Relaxed structures from a DFT study of the fcc Cu(111) / one sheet of 2H-MoS2 / fcc Cu(111) junction

They can include metastable forms and reference structures, such as a clean host or a free molecule. Learned potentials proposed many of the starting structures, and made any amorphous part.

The stack (Cu190Mo12S24), relaxed in r2SCAN+rVV10 under constraints:
226
Lattice="10.9833 0 0 -5.4916 9.5118 0 0 0 37" pbc="T T F"
Cu 9.538 0.167 6.5
Cu 5.203 0.667 6.5
Cu 0.867 1.168 6.5
Cu 7.515 1.669 6.5
Cu 3.179 2.169 6.5
Cu -1.156 2.67 6.5
Cu 5.492 3.171 6.5
Cu 1.156 3.671 6.5
Cu 7.804 4.172 6.5
Cu 3.468 4.672 6.5
Cu -0.867 5.173 6.5
Cu 5.781 5.674 6.5
Cu 1.445 6.174 6.5
Cu -2.89 6.675 6.5
Cu 3.757 7.176 6.5
Cu -0.578 7.676 6.5
Cu 6.07 8.177 6.5
Cu 1.734 8.677 6.5
Cu -2.601 9.178 6.5
Cu 8.093 0.334 8.554
Cu 3.757 0.834 8.554
Cu -0.578 1.335 8.554
Cu 6.07 1.836 8.554
Cu 1.734 2.336 8.554
Cu 8.382 2.837 8.554
Cu 4.046 3.337 8.554
Cu -0.289 3.838 8.554
Cu 6.359 4.339 8.554
Cu 2.023 4.839 8.554
Cu -2.312 5.34 8.554
Cu 4.335 5.841 8.554
Cu 0 6.341 8.554
Cu 6.648 6.842 8.554
Cu 2.312 7.342 8.554
Cu -2.023 7.843 8.554
Cu 4.625 8.344 8.554
Cu 0.289 8.844 8.554
Cu -4.046 9.345 8.554
Cu 10.976 0.008 10.595
Cu 6.646 0.492 10.605
Cu 2.317 1.002 10.595
Cu 8.96 1.509 10.593
Cu 4.625 1.994 10.585
Cu 0.296 2.521 10.597
Cu 6.939 3.006 10.571
Cu 2.601 3.518 10.604
Cu -1.722 4.022 10.589
Cu 4.902 4.514 10.579
Cu 0.583 5.024 10.627
Cu 7.225 5.519 10.579
Cu 2.879 6.02 10.624
Cu -1.434 6.514 10.618
Cu 5.185 7.02 10.593
Cu 0.867 7.511 10.641
Cu -3.468 8.011 10.598
Cu 3.166 8.512 10.617
Cu -1.149 9.002 10.611
Cu 9.51 0.186 12.648
Cu 0.867 1.19 12.62
Cu 7.492 1.681 12.621
Cu 3.185 2.19 12.627
Cu -1.154 2.692 12.624
Cu 5.486 3.186 12.582
Cu 7.808 4.182 12.588
Cu 5.773 5.693 12.6
Cu -2.883 6.667 12.645
Cu 6.054 8.189 12.625
Cu -2.599 9.172 12.643
Cu 5.189 0.671 12.659
Cu 1.17 3.701 12.675
Cu 3.475 4.707 12.664
Cu -0.856 5.177 12.696
Cu 1.448 6.196 12.738
Cu 3.744 7.204 12.691
Cu -0.582 7.673 12.722
Cu 1.711 8.695 12.717
Cu -0.574 1.356 14.625
Cu 6.025 1.887 14.643
Cu 8.364 2.842 14.605
Cu 4.084 3.366 14.639
Cu 6.368 4.351 14.567
Cu 6.647 6.848 14.62
Cu -4.063 9.36 14.618
Cu 8.058 0.414 14.716
Cu 3.709 0.853 14.663
Cu 1.764 2.33 14.655
Cu -0.261 3.791 14.718
Cu -2.331 5.284 14.69
Cu 4.397 5.893 14.7
Cu -2.085 7.819 14.725
Cu 4.641 8.418 14.694
Cu 2.09 4.843 14.754
Cu -0.008 6.313 14.785
Cu 2.327 7.408 14.782
Cu 0.221 8.883 14.764
S 5.302 2.881 16.896
S 8.107 4.514 16.917
S 5.281 6.09 16.936
S 2.573 1.314 16.958
S 8.066 1.26 16.96
S -0.159 2.932 16.98
S 2.533 4.524 17.015
S -2.869 7.667 16.98
S -0.152 9.191 17.033
S 5.3 9.229 16.97
S -0.135 6.095 17.063
S 2.54 7.645 17.061
Mo 6.227 1.317 18.533
Mo 3.488 2.912 18.534
Mo 8.97 2.895 18.518
Mo 6.238 4.485 18.469
Mo 6.248 7.651 18.541
Mo 0.74 1.314 18.571
Mo 0.739 4.487 18.617
Mo -1.993 6.068 18.566
Mo 3.492 6.077 18.586
Mo -2 9.249 18.587
Mo 3.489 9.232 18.597
Mo 0.746 7.654 18.656
S 8.03 1.347 20.118
S 2.583 1.353 20.149
S 5.334 2.938 20.065
S 8.031 4.458 20.071
S 5.372 6.039 20.089
S -2.922 7.627 20.148
S -0.224 2.877 20.151
S 2.619 4.481 20.167
S -0.206 6.036 20.224
S 2.613 7.66 20.231
S 5.343 9.221 20.16
S -0.187 9.302 20.188
Cu 5.461 3.194 22.341
Cu 7.806 4.285 22.343
Cu 5.193 0.671 22.422
Cu 7.556 1.731 22.378
Cu 3.141 2.159 22.427
Cu -1.097 2.781 22.413
Cu 3.399 4.705 22.412
Cu -0.856 5.297 22.445
Cu 5.695 5.775 22.356
Cu -2.953 6.81 22.406
Cu 9.54 0.277 22.505
Cu 0.856 1.242 22.535
Cu 1.162 3.732 22.52
Cu 3.679 7.271 22.466
Cu -0.608 7.749 22.538
Cu 5.983 8.302 22.451
Cu 1.728 8.744 22.521
Cu -2.658 9.231 22.515
Cu 1.417 6.249 22.554
Cu 6.064 1.908 24.413
Cu 8.366 2.934 24.412
Cu 4.036 3.395 24.427
Cu 6.331 4.413 24.379
Cu -2.347 5.43 24.429
Cu 4.3 5.904 24.441
Cu 6.6 6.912 24.439
Cu 8.074 0.429 24.497
Cu 3.753 0.897 24.488
Cu -0.603 1.438 24.511
Cu 1.733 2.408 24.519
Cu -0.311 3.936 24.491
Cu 2.014 4.909 24.524
Cu -0.028 6.419 24.542
Cu 2.288 7.421 24.544
Cu -2.061 7.909 24.517
Cu 4.584 8.419 24.505
Cu 0.272 8.921 24.522
Cu -4.082 9.41 24.523
Cu -0.034 0.088 26.544
Cu 6.619 0.601 26.531
Cu 2.293 1.081 26.543
Cu 8.926 1.606 26.529
Cu 4.609 2.091 26.511
Cu 0.265 2.597 26.542
Cu 6.908 3.096 26.487
Cu 2.593 3.587 26.538
Cu -1.771 4.095 26.512
Cu 4.895 4.586 26.495
Cu 7.191 5.583 26.496
Cu 2.876 6.09 26.546
Cu -1.483 6.583 26.543
Cu 5.173 7.084 26.521
Cu -3.506 8.08 26.539
Cu 3.151 8.607 26.55
Cu -1.185 9.093 26.545
Cu 0.556 5.088 26.552
Cu 0.839 7.597 26.562
Cu 9.511 0.258 28.578
Cu 5.175 0.759 28.578
Cu 0.84 1.26 28.578
Cu 7.487 1.76 28.578
Cu 3.152 2.261 28.578
Cu -1.184 2.762 28.578
Cu 5.464 3.262 28.578
Cu 1.129 3.763 28.578
Cu 7.776 4.263 28.578
Cu 3.441 4.764 28.578
Cu -0.895 5.265 28.578
Cu 5.753 5.765 28.578
Cu 1.418 6.266 28.578
Cu -2.918 6.766 28.578
Cu 3.73 7.267 28.578
Cu -0.606 7.768 28.578
Cu 6.042 8.268 28.578
Cu 1.707 8.769 28.578
Cu -2.629 9.27 28.578
Cu 8.065 0.425 30.632
Cu 3.73 0.926 30.632
Cu -0.606 1.427 30.632
Cu 6.042 1.927 30.632
Cu 1.707 2.428 30.632
Cu 8.354 2.928 30.632
Cu 4.019 3.429 30.632
Cu -0.317 3.93 30.632
Cu 6.331 4.43 30.632
Cu 1.996 4.931 30.632
Cu -2.34 5.431 30.632
Cu 4.308 5.932 30.632
Cu -0.028 6.433 30.632
Cu 6.62 6.933 30.632
Cu 2.285 7.434 30.632
Cu -2.051 7.935 30.632
Cu 4.597 8.435 30.632
Cu 0.261 8.936 30.632
Cu -4.074 9.436 30.632

The stack (Cu190Mo12S24), relaxed in r2SCAN+rVV10 under constraints:
226
Lattice="10.9833 0 0 -5.4916 9.5118 0 0 0 37" pbc="T T F"
Cu 9.538 0.167 6.5
Cu 5.203 0.667 6.5
Cu 0.867 1.168 6.5
Cu 7.515 1.669 6.5
Cu 3.179 2.169 6.5
Cu -1.156 2.67 6.5
Cu 5.492 3.171 6.5
Cu 1.156 3.671 6.5
Cu 7.804 4.172 6.5
Cu 3.468 4.672 6.5
Cu -0.867 5.173 6.5
Cu 5.781 5.674 6.5
Cu 1.445 6.174 6.5
Cu -2.89 6.675 6.5
Cu 3.757 7.176 6.5
Cu -0.578 7.676 6.5
Cu 6.07 8.177 6.5
Cu 1.734 8.677 6.5
Cu -2.601 9.178 6.5
Cu 8.093 0.334 8.554
Cu 3.757 0.834 8.554
Cu -0.578 1.335 8.554
Cu 6.07 1.836 8.554
Cu 1.734 2.336 8.554
Cu 8.382 2.837 8.554
Cu 4.046 3.337 8.554
Cu -0.289 3.838 8.554
Cu 6.359 4.339 8.554
Cu 2.023 4.839 8.554
Cu -2.312 5.34 8.554
Cu 4.335 5.841 8.554
Cu 0 6.341 8.554
Cu 6.648 6.842 8.554
Cu 2.312 7.342 8.554
Cu -2.023 7.843 8.554
Cu 4.625 8.344 8.554
Cu 0.289 8.844 8.554
Cu -4.046 9.345 8.554
Cu 10.98 0.001 10.576
Cu 6.652 0.522 10.611
Cu 2.315 1.013 10.576
Cu 8.95 1.518 10.61
Cu 4.635 2.017 10.614
Cu 0.273 2.513 10.585
Cu 6.935 3.014 10.641
Cu 2.604 3.509 10.597
Cu -1.75 4.011 10.62
Cu 4.923 4.503 10.624
Cu 0.566 5.012 10.592
Cu 7.221 5.501 10.625
Cu 2.894 6.003 10.595
Cu -1.453 6.512 10.601
Cu 5.208 6.996 10.596
Cu 0.87 7.521 10.592
Cu -3.466 8.007 10.585
Cu 3.182 8.516 10.593
Cu -1.148 9.028 10.589
Cu 9.543 0.201 12.626
Cu 0.862 1.185 12.584
Cu 3.19 2.167 12.64
Cu 1.147 3.678 12.616
Cu 1.438 6.183 12.614
Cu 3.759 7.18 12.624
Cu -0.589 7.699 12.619
Cu 6.059 8.184 12.607
Cu 1.743 8.71 12.636
Cu -2.606 9.194 12.596
Cu 5.211 0.684 12.672
Cu 7.523 1.698 12.713
Cu -1.16 2.7 12.677
Cu 5.494 3.175 12.731
Cu 7.791 4.192 12.735
Cu 3.474 4.663 12.661
Cu -0.892 5.192 12.661
Cu 5.768 5.679 12.708
Cu -2.92 6.688 12.662
Cu 1.739 2.324 14.609
Cu 2.002 4.842 14.627
Cu 0.002 6.386 14.629
Cu 2.307 7.352 14.607
Cu -2.051 7.878 14.629
Cu 4.611 8.379 14.616
Cu -4.063 9.368 14.579
Cu 8.155 0.338 14.703
Cu 3.745 0.783 14.681
Cu -0.517 1.371 14.664
Cu 4.003 3.29 14.742
Cu -0.249 3.897 14.694
Cu -2.323 5.422 14.747
Cu 4.268 5.853 14.713
Cu 6.584 6.912 14.724
Cu 0.311 8.823 14.665
Cu 6.09 1.8 14.769
Cu 8.436 2.876 14.776
Cu 6.323 4.364 14.792
S 0.614 4.448 16.932
S 3.446 6.054 16.944
S 0.627 7.677 16.882
S 0.621 1.309 16.979
S 6.128 1.373 17.033
S 3.421 2.926 17.009
S -2.127 6.025 17
S 6.177 7.62 16.995
S -2.1 9.28 16.963
S 3.383 9.265 16.955
S 8.833 2.889 17.05
S 6.16 4.471 17.074
Mo 1.555 6.074 18.482
Mo -1.177 7.659 18.517
Mo 4.308 7.653 18.534
Mo 1.553 9.234 18.53
Mo 4.305 1.327 18.591
Mo 9.787 1.307 18.583
Mo 1.552 2.904 18.551
Mo -1.186 4.478 18.579
Mo 4.307 4.494 18.599
Mo 7.059 6.064 18.62
Mo -3.927 9.241 18.564
Mo 7.048 2.901 18.655
S 0.658 4.531 20.097
S -2.046 6.102 20.146
S 3.337 6.094 20.094
S 0.657 7.636 20.058
S -2.067 9.222 20.141
S 3.365 9.194 20.118
S 0.641 1.319 20.172
S 6.145 1.256 20.175
S 3.357 2.924 20.178
S 8.905 2.897 20.217
S 6.115 4.501 20.241
S 6.116 7.658 20.172
Cu 0.805 7.576 22.338
Cu 6.544 0.615 22.408
Cu 2.626 3.561 22.436
Cu 0.579 5.01 22.366
Cu 2.923 6.102 22.36
Cu -1.506 6.504 22.392
Cu 5.228 7.119 22.444
Cu 3.147 8.643 22.379
Cu -1.26 9.076 22.411
Cu -0.022 0.092 22.512
Cu 2.271 1.068 22.541
Cu 8.895 1.587 22.486
Cu 4.57 2.1 22.51
Cu 0.274 2.529 22.488
Cu 6.881 3.082 22.531
Cu -1.773 4.002 22.46
Cu 4.944 4.602 22.47
Cu 7.212 5.542 22.512
Cu -3.507 8.062 22.509
Cu -0.876 5.226 24.438
Cu 1.423 6.244 24.387
Cu 3.726 7.265 24.428
Cu -0.611 7.73 24.412
Cu 1.688 8.743 24.406
Cu 9.494 0.237 24.489
Cu 5.152 0.723 24.476
Cu 0.835 1.237 24.545
Cu 7.465 1.723 24.501
Cu 3.144 2.248 24.526
Cu -1.178 2.726 24.513
Cu 5.451 3.25 24.525
Cu 1.143 3.74 24.462
Cu 7.789 4.232 24.522
Cu 3.445 4.762 24.452
Cu 5.755 5.764 24.506
Cu -2.903 6.734 24.499
Cu 6.041 8.254 24.522
Cu -2.631 9.239 24.517
Cu 8.05 0.395 26.526
Cu 3.726 0.912 26.545
Cu 6.029 1.905 26.539
Cu 1.697 2.424 26.549
Cu 8.347 2.904 26.545
Cu 4.006 3.429 26.543
Cu -0.316 3.92 26.525
Cu 6.327 4.421 26.545
Cu 1.988 4.929 26.506
Cu -2.329 5.416 26.535
Cu 4.294 5.928 26.522
Cu -0.025 6.419 26.494
Cu 6.623 6.921 26.545
Cu 2.273 7.418 26.491
Cu -2.041 7.916 26.531
Cu 4.583 8.416 26.532
Cu 0.257 8.91 26.505
Cu -0.618 1.405 26.552
Cu -4.076 9.42 26.557
Cu -0.034 0.083 28.578
Cu 6.614 0.584 28.578
Cu 2.278 1.084 28.578
Cu 8.926 1.585 28.578
Cu 4.591 2.085 28.578
Cu 0.255 2.586 28.578
Cu 6.903 3.087 28.578
Cu 2.567 3.587 28.578
Cu -1.768 4.088 28.578
Cu 4.88 4.588 28.578
Cu 0.544 5.089 28.578
Cu 7.192 5.59 28.578
Cu 2.856 6.09 28.578
Cu -1.479 6.591 28.578
Cu 5.169 7.092 28.578
Cu 0.833 7.592 28.578
Cu -3.502 8.093 28.578
Cu 3.145 8.593 28.578
Cu -1.19 9.094 28.578
Cu 9.504 0.25 30.632
Cu 5.169 0.75 30.632
Cu 0.833 1.251 30.632
Cu 7.481 1.752 30.632
Cu 3.145 2.252 30.632
Cu -1.19 2.753 30.632
Cu 5.458 3.253 30.632
Cu 1.122 3.754 30.632
Cu 7.77 4.255 30.632
Cu 3.434 4.755 30.632
Cu -0.901 5.256 30.632
Cu 5.747 5.757 30.632
Cu 1.411 6.257 30.632
Cu -2.924 6.758 30.632
Cu 3.724 7.258 30.632
Cu -0.612 7.759 30.632
Cu 6.036 8.26 30.632
Cu 1.7 8.76 30.632
Cu -2.635 9.261 30.632

The stack (Cu190Mo12S24), relaxed in r2SCAN+rVV10 under constraints:
226
Lattice="10.9833 0 0 -5.4916 9.5118 0 0 0 37" pbc="T T F"
Cu 9.538 0.167 6.5
Cu 5.203 0.667 6.5
Cu 0.867 1.168 6.5
Cu 7.515 1.669 6.5
Cu 3.179 2.169 6.5
Cu -1.156 2.67 6.5
Cu 5.492 3.171 6.5
Cu 1.156 3.671 6.5
Cu 7.804 4.172 6.5
Cu 3.468 4.672 6.5
Cu -0.867 5.173 6.5
Cu 5.781 5.674 6.5
Cu 1.445 6.174 6.5
Cu -2.89 6.675 6.5
Cu 3.757 7.176 6.5
Cu -0.578 7.676 6.5
Cu 6.07 8.177 6.5
Cu 1.734 8.677 6.5
Cu -2.601 9.178 6.5
Cu 8.093 0.334 8.554
Cu 3.757 0.834 8.554
Cu -0.578 1.335 8.554
Cu 6.07 1.836 8.554
Cu 1.734 2.336 8.554
Cu 8.382 2.837 8.554
Cu 4.046 3.337 8.554
Cu -0.289 3.838 8.554
Cu 6.359 4.339 8.554
Cu 2.023 4.839 8.554
Cu -2.312 5.34 8.554
Cu 4.335 5.841 8.554
Cu 0 6.341 8.554
Cu 6.648 6.842 8.554
Cu 2.312 7.342 8.554
Cu -2.023 7.843 8.554
Cu 4.625 8.344 8.554
Cu 0.289 8.844 8.554
Cu -4.046 9.345 8.554
Cu 10.972 0.007 10.582
Cu 6.654 0.517 10.632
Cu 2.309 1.012 10.579
Cu 8.951 1.514 10.631
Cu 4.634 2.006 10.622
Cu 0.27 2.513 10.591
Cu 6.937 3.005 10.647
Cu 2.599 3.502 10.593
Cu -1.748 4.009 10.621
Cu 4.921 4.494 10.61
Cu 0.569 5.016 10.589
Cu 7.225 5.5 10.609
Cu 2.896 6.007 10.588
Cu -1.446 6.518 10.591
Cu 5.205 7.001 10.583
Cu 0.876 7.529 10.592
Cu -3.466 8.013 10.572
Cu 3.181 8.525 10.605
Cu -1.145 9.029 10.589
Cu 0.851 1.188 12.6
Cu 3.176 2.163 12.646
Cu 1.131 3.687 12.613
Cu 3.464 4.66 12.631
Cu -0.893 5.203 12.647
Cu 1.449 6.197 12.607
Cu -2.905 6.692 12.625
Cu 3.767 7.186 12.62
Cu -0.569 7.704 12.616
Cu 6.066 8.186 12.585
Cu -2.599 9.193 12.59
Cu 9.546 0.195 12.674
Cu 5.213 0.672 12.701
Cu 7.518 1.688 12.749
Cu -1.172 2.704 12.696
Cu 5.482 3.167 12.729
Cu 7.783 4.194 12.727
Cu 5.769 5.672 12.653
Cu 1.755 8.7 12.68
Cu 1.699 2.358 14.614
Cu 1.995 4.854 14.604
Cu 4.29 5.826 14.648
Cu 0.025 6.384 14.619
Cu 6.618 6.876 14.636
Cu -2.018 7.869 14.601
Cu 4.664 8.339 14.643
Cu -4.047 9.36 14.57
Cu 3.729 0.799 14.688
Cu -0.537 1.386 14.7
Cu 3.963 3.314 14.73
Cu -0.279 3.936 14.699
Cu -2.327 5.435 14.725
Cu 2.361 7.313 14.66
Cu 0.333 8.802 14.719
Cu 8.157 0.321 14.762
Cu 6.053 1.811 14.789
Cu 8.396 2.902 14.788
Cu 6.295 4.371 14.767
S 3.164 0.003 16.914
S 0.342 1.572 16.935
S 5.854 7.88 16.892
S 8.558 0.007 17.019
S 3.185 3.173 16.985
S 0.374 4.708 16.981
S 5.911 4.697 17.033
S -2.35 6.25 16.971
S 3.116 6.331 16.968
S 0.375 7.926 16.99
S 5.893 1.589 17.063
S 8.594 3.117 17.062
Mo 2.211 1.557 18.507
Mo 4.962 6.326 18.542
Mo -3.284 7.902 18.487
Mo 4.958 9.481 18.517
Mo 7.698 1.561 18.649
Mo -0.53 3.133 18.578
Mo 4.967 3.149 18.625
Mo 2.219 4.733 18.561
Mo 7.711 4.724 18.618
Mo -0.533 6.309 18.563
Mo 2.2 7.908 18.58
Mo -0.545 9.49 18.575
S 0.412 1.52 20.09
S 3.102 3.107 20.145
S -2.389 6.365 20.126
S 5.894 7.926 20.067
S -2.414 9.471 20.075
S 5.836 1.534 20.223
S 8.657 3.143 20.225
S 0.397 4.713 20.17
S 5.865 4.783 20.191
S 3.15 6.337 20.156
S 0.345 7.899 20.171
S 3.179 9.475 20.163
Cu 5.964 8.214 22.344
Cu -2.687 9.309 22.348
Cu 9.355 0.203 22.404
Cu 5.099 0.825 22.445
Cu 0.697 1.27 22.358
Cu 3.05 2.338 22.402
Cu 5.718 5.708 22.427
Cu -2.926 6.735 22.386
Cu 3.628 7.205 22.437
Cu -0.643 7.786 22.441
Cu 7.364 1.751 22.524
Cu -1.332 2.735 22.455
Cu 5.397 3.287 22.519
Cu 1.004 3.791 22.459
Cu 7.72 4.223 22.507
Cu 3.36 4.776 22.518
Cu -0.958 5.244 22.515
Cu 1.594 8.758 22.517
Cu 1.33 6.258 22.552
Cu 10.866 0.068 24.4
Cu 2.181 1.094 24.402
Cu 5.102 7.087 24.435
Cu -3.574 8.103 24.393
Cu -1.28 9.112 24.442
Cu 6.514 0.582 24.521
Cu 8.844 1.559 24.489
Cu 4.485 2.101 24.487
Cu 0.162 2.576 24.454
Cu 6.823 3.09 24.532
Cu 2.47 3.594 24.493
Cu -1.84 4.079 24.521
Cu 4.806 4.605 24.517
Cu 0.463 5.084 24.54
Cu 7.133 5.605 24.471
Cu 2.781 6.095 24.534
Cu -1.55 6.606 24.48
Cu 0.742 7.596 24.534
Cu 3.067 8.574 24.486
Cu 7.981 0.403 26.539
Cu 3.631 0.909 26.513
Cu -0.682 1.397 26.515
Cu 5.947 1.913 26.545
Cu 1.619 2.401 26.515
Cu 8.275 2.903 26.546
Cu 3.93 3.417 26.539
Cu -0.397 3.899 26.546
Cu 6.253 4.427 26.544
Cu -2.422 5.421 26.535
Cu 4.233 5.93 26.542
Cu 6.541 6.931 26.508
Cu -2.145 7.927 26.509
Cu 4.523 8.421 26.51
Cu 0.16 8.922 26.544
Cu -4.159 9.419 26.486
Cu 1.914 4.912 26.555
Cu -0.12 6.416 26.553
Cu 2.199 7.423 26.552
Cu 9.426 0.237 28.578
Cu 5.091 0.738 28.578
Cu 0.755 1.238 28.578
Cu 7.403 1.739 28.578
Cu 3.067 2.239 28.578
Cu -1.268 2.74 28.578
Cu 5.38 3.241 28.578
Cu 1.044 3.741 28.578
Cu 7.692 4.242 28.578
Cu 3.356 4.742 28.578
Cu -0.979 5.243 28.578
Cu 5.669 5.744 28.578
Cu 1.333 6.244 28.578
Cu -3.002 6.745 28.578
Cu 3.645 7.246 28.578
Cu -0.69 7.746 28.578
Cu 5.958 8.247 28.578
Cu 1.622 8.747 28.578
Cu -2.713 9.248 28.578
Cu 10.871 0.07 30.633
Cu 6.536 0.571 30.633
Cu 2.2 1.071 30.633
Cu 8.848 1.572 30.633
Cu 4.512 2.072 30.633
Cu 0.177 2.573 30.633
Cu 6.825 3.074 30.633
Cu 2.489 3.574 30.633
Cu -1.846 4.075 30.633
Cu 4.802 4.576 30.633
Cu 0.466 5.076 30.633
Cu 7.114 5.577 30.633
Cu 2.778 6.077 30.633
Cu -1.557 6.578 30.633
Cu 5.091 7.079 30.633
Cu 0.755 7.579 30.633
Cu -3.58 8.08 30.633
Cu 3.067 8.581 30.633
Cu -1.268 9.081 30.633

The stack (Cu189Mo12S24), relaxed in r2SCAN+rVV10 under constraints:
225
Lattice="10.9833 0 0 -5.4916 9.5118 0 0 0 37" pbc="T T F"
Cu 9.538 0.167 6.5
Cu 5.203 0.667 6.5
Cu 0.867 1.168 6.5
Cu 7.515 1.669 6.5
Cu 3.179 2.169 6.5
Cu -1.156 2.67 6.5
Cu 5.492 3.171 6.5
Cu 1.156 3.671 6.5
Cu 7.804 4.172 6.5
Cu 3.468 4.672 6.5
Cu -0.867 5.173 6.5
Cu 5.781 5.674 6.5
Cu 1.445 6.174 6.5
Cu -2.89 6.675 6.5
Cu 3.757 7.176 6.5
Cu -0.578 7.676 6.5
Cu 6.07 8.177 6.5
Cu 1.734 8.677 6.5
Cu -2.601 9.178 6.5
Cu 8.093 0.334 8.554
Cu 3.757 0.834 8.554
Cu -0.578 1.335 8.554
Cu 6.07 1.836 8.554
Cu 1.734 2.336 8.554
Cu 8.382 2.837 8.554
Cu 4.046 3.337 8.554
Cu -0.289 3.838 8.554
Cu 6.359 4.339 8.554
Cu 2.023 4.839 8.554
Cu -2.312 5.34 8.554
Cu 4.335 5.841 8.554
Cu 0 6.341 8.554
Cu 6.648 6.842 8.554
Cu 2.312 7.342 8.554
Cu -2.023 7.843 8.554
Cu 4.625 8.344 8.554
Cu 0.289 8.844 8.554
Cu -4.046 9.345 8.554
Cu 6.653 0.497 10.592
Cu 2.309 1.007 10.595
Cu 8.965 1.491 10.588
Cu 4.631 2.018 10.592
Cu 0.293 2.504 10.577
Cu 6.938 3.014 10.597
Cu 2.612 3.524 10.589
Cu -1.742 4.01 10.578
Cu 4.917 4.527 10.621
Cu 0.579 5.019 10.579
Cu 7.214 5.522 10.618
Cu 2.902 6.018 10.619
Cu -1.463 6.517 10.589
Cu 5.201 7.014 10.644
Cu 0.868 7.511 10.597
Cu -3.484 8.012 10.619
Cu 3.189 8.504 10.619
Cu -1.166 9.018 10.592
Cu 5.489 9.503 10.616
Cu 5.199 0.683 12.611
Cu 0.84 1.179 12.638
Cu 7.519 1.68 12.616
Cu 3.177 2.194 12.617
Cu -1.161 2.68 12.59
Cu 1.159 3.686 12.594
Cu 7.809 4.21 12.644
Cu -0.875 5.19 12.594
Cu 1.456 6.168 12.645
Cu -0.592 7.685 12.618
Cu 9.525 0.172 12.686
Cu 5.503 3.206 12.655
Cu 3.477 4.684 12.694
Cu 5.785 5.699 12.734
Cu -2.9 6.702 12.691
Cu 3.757 7.178 12.732
Cu 6.051 8.194 12.73
Cu 1.739 8.669 12.651
Cu -2.63 9.196 12.65
Cu 3.759 0.865 14.614
Cu 6.084 1.84 14.618
Cu 1.713 2.35 14.608
Cu 8.396 2.87 14.608
Cu -0.29 3.851 14.572
Cu 0.004 6.338 14.613
Cu 0.269 8.854 14.614
Cu 8.034 0.354 14.688
Cu -0.635 1.4 14.687
Cu 4.072 3.301 14.697
Cu 6.428 4.342 14.737
Cu 2.004 4.78 14.702
Cu -2.243 5.381 14.697
Cu 2.259 7.309 14.736
Cu -1.997 7.909 14.692
Cu -4.073 9.429 14.732
Cu 4.339 5.811 14.788
Cu 6.682 6.894 14.787
Cu 4.573 8.382 14.785
S 7.07 0.707 16.906
S 4.26 2.356 16.913
S -1.251 8.605 16.909
S 1.518 0.676 16.985
S -1.179 2.275 16.971
S 1.541 3.939 16.977
S 6.991 3.922 16.99
S -1.259 5.457 16.976
S 1.574 7.067 16.989
S 4.281 5.526 17.068
S -4.009 7.034 17.066
S 4.321 8.611 17.063
Mo 5.191 0.718 18.466
Mo 2.452 2.311 18.523
Mo 7.939 2.294 18.519
Mo -0.309 7.061 18.524
Mo -0.289 0.708 18.599
Mo -0.299 3.888 18.557
Mo 5.181 3.894 18.572
Mo -3.06 5.468 18.604
Mo 2.45 5.49 18.605
Mo -3.044 8.633 18.57
Mo 2.454 8.653 18.569
Mo 5.192 7.059 18.68
S 1.586 0.738 20.136
S 6.979 0.724 20.064
S 4.293 2.264 20.067
S 7.013 3.827 20.135
S 1.485 7.101 20.137
S -1.189 8.68 20.067
S -1.238 2.293 20.155
S 1.549 3.874 20.16
S 4.276 5.447 20.246
S -1.212 5.494 20.161
S -3.936 7.07 20.247
S 4.252 8.662 20.242
Cu 6.684 0.609 22.322
Cu 4.56 2.079 22.324
Cu -1.143 9.018 22.324
Cu 0.003 0.019 22.436
Cu 2.254 1.003 22.365
Cu 8.993 1.62 22.404
Cu 6.903 3.147 22.363
Cu 2.534 3.576 22.41
Cu 4.848 4.643 22.397
Cu 7.172 5.594 22.434
Cu 2.923 6.103 22.441
Cu -1.427 6.519 22.412
Cu 0.944 7.56 22.367
Cu -3.509 7.99 22.396
Cu 3.269 8.59 22.396
Cu 0.273 2.564 22.482
Cu -1.739 4.088 22.479
Cu 0.583 5.066 22.485
Cu 5.199 0.734 24.346
Cu 9.539 0.25 24.44
Cu 0.861 1.21 24.449
Cu 7.499 1.762 24.388
Cu 3.158 2.213 24.39
Cu 5.458 3.248 24.38
Cu 7.775 4.256 24.447
Cu 3.449 4.738 24.442
Cu 5.751 5.759 24.419
Cu -2.887 6.731 24.441
Cu 3.781 7.255 24.421
Cu -0.553 7.74 24.392
Cu 6.061 8.215 24.419
Cu 1.755 8.764 24.381
Cu -2.601 9.215 24.38
Cu -1.171 2.749 24.482
Cu 1.148 3.727 24.486
Cu -0.862 5.245 24.486
Cu 1.464 6.254 24.452
Cu 3.753 0.901 26.445
Cu 6.05 1.912 26.444
Cu 0.286 8.931 26.444
Cu 8.078 0.422 26.465
Cu -0.585 1.411 26.493
Cu 1.731 2.399 26.484
Cu 8.359 2.915 26.482
Cu 4.031 3.402 26.465
Cu -0.297 3.915 26.509
Cu 6.335 4.408 26.474
Cu 2.015 4.918 26.495
Cu -2.324 5.416 26.494
Cu 4.321 5.917 26.478
Cu -0.001 6.431 26.483
Cu 6.64 6.912 26.476
Cu 2.305 7.435 26.476
Cu -2.019 7.921 26.465
Cu 4.618 8.425 26.477
Cu -4.044 9.411 26.476
Cu -0.011 0.084 28.522
Cu 6.637 0.584 28.522
Cu 2.301 1.085 28.522
Cu 8.949 1.586 28.522
Cu 4.614 2.086 28.522
Cu 0.278 2.587 28.522
Cu 6.926 3.087 28.522
Cu 2.59 3.588 28.522
Cu -1.745 4.089 28.522
Cu 4.903 4.589 28.522
Cu 0.567 5.09 28.522
Cu 7.215 5.591 28.522
Cu 2.879 6.091 28.522
Cu -1.456 6.592 28.522
Cu 5.192 7.092 28.522
Cu 0.856 7.593 28.522
Cu -3.479 8.094 28.522
Cu 3.168 8.594 28.522
Cu -1.167 9.095 28.522
Cu 9.527 0.251 30.576
Cu 5.192 0.751 30.576
Cu 0.856 1.252 30.576
Cu 7.504 1.752 30.576
Cu 3.168 2.253 30.576
Cu -1.167 2.754 30.576
Cu 5.481 3.254 30.576
Cu 1.145 3.755 30.576
Cu 7.793 4.256 30.576
Cu 3.457 4.756 30.576
Cu -0.878 5.257 30.576
Cu 5.77 5.757 30.576
Cu 1.434 6.258 30.576
Cu -2.901 6.759 30.576
Cu 3.746 7.259 30.576
Cu -0.589 7.76 30.576
Cu 6.059 8.261 30.576
Cu 1.723 8.761 30.576
Cu -2.612 9.262 30.576
